Relaxed crystal structures

Ti6IrSb (Pm-3), relaxed in r2SCAN:
{"group": "Pm-3", "cell": {"a": 5.095}, "sites": [["Ti", "6f", 0.2369, 0, 0.5], ["Ir", "1a", 0, 0, 0], ["Sb", "1b", 0.5, 0.5, 0.5]]}

Ti2BSb (P63/mmc), relaxed in r2SCAN:
{"group": "P6_3/mmc", "cell": {"a": 3.312, "c": 13.316}, "sites": [["Ti", "4f", "1/3", "2/3", 0.0874], ["B", "2a", 0, 0, 0], ["Sb", "2d", "1/3", "2/3", 0.75]]}

Ti2SiSb (P63/mmc), relaxed in r2SCAN:
{"group": "P6_3/mmc", "cell": {"a": 3.704, "c": 12.685}, "sites": [["Ti", "4f", "1/3", "2/3", 0.1075], ["Si", "2a", 0, 0, 0], ["Sb", "2d", "1/3", "2/3", 0.75]]}

Ti2SbS (P63/mmc), relaxed in r2SCAN:
{"group": "P6_3/mmc", "cell": {"a": 3.624, "c": 12.471}, "sites": [["Ti", "4f", "1/3", "2/3", 0.0969], ["S", "2a", 0, 0, 0], ["Sb", "2d", "1/3", "2/3", 0.75]]}

Ti3B4Sb (P-6m2), relaxed in r2SCAN:
{"group": "P-6m2", "cell": {"a": 3.104, "c": 10.66}, "sites": [["Ti", "1a", 0, 0, 0], ["Ti", "2g", 0, 0, 0.2923], ["B", "2h", "1/3", "2/3", 0.1494], ["B", "2i", "2/3", "1/3", 0.1502], ["Sb", "1d", "1/3", "2/3", 0.5]]}

Ti3Ru4Sb (Im-3m), relaxed in r2SCAN:
{"group": "Im-3m", "cell": {"a": 6.192}, "sites": [["Sb", "2a", 0, 0, 0], ["Ti", "6b", 0, 0.5, 0.5], ["Ru", "8c", 0.25, 0.25, 0.25]]}
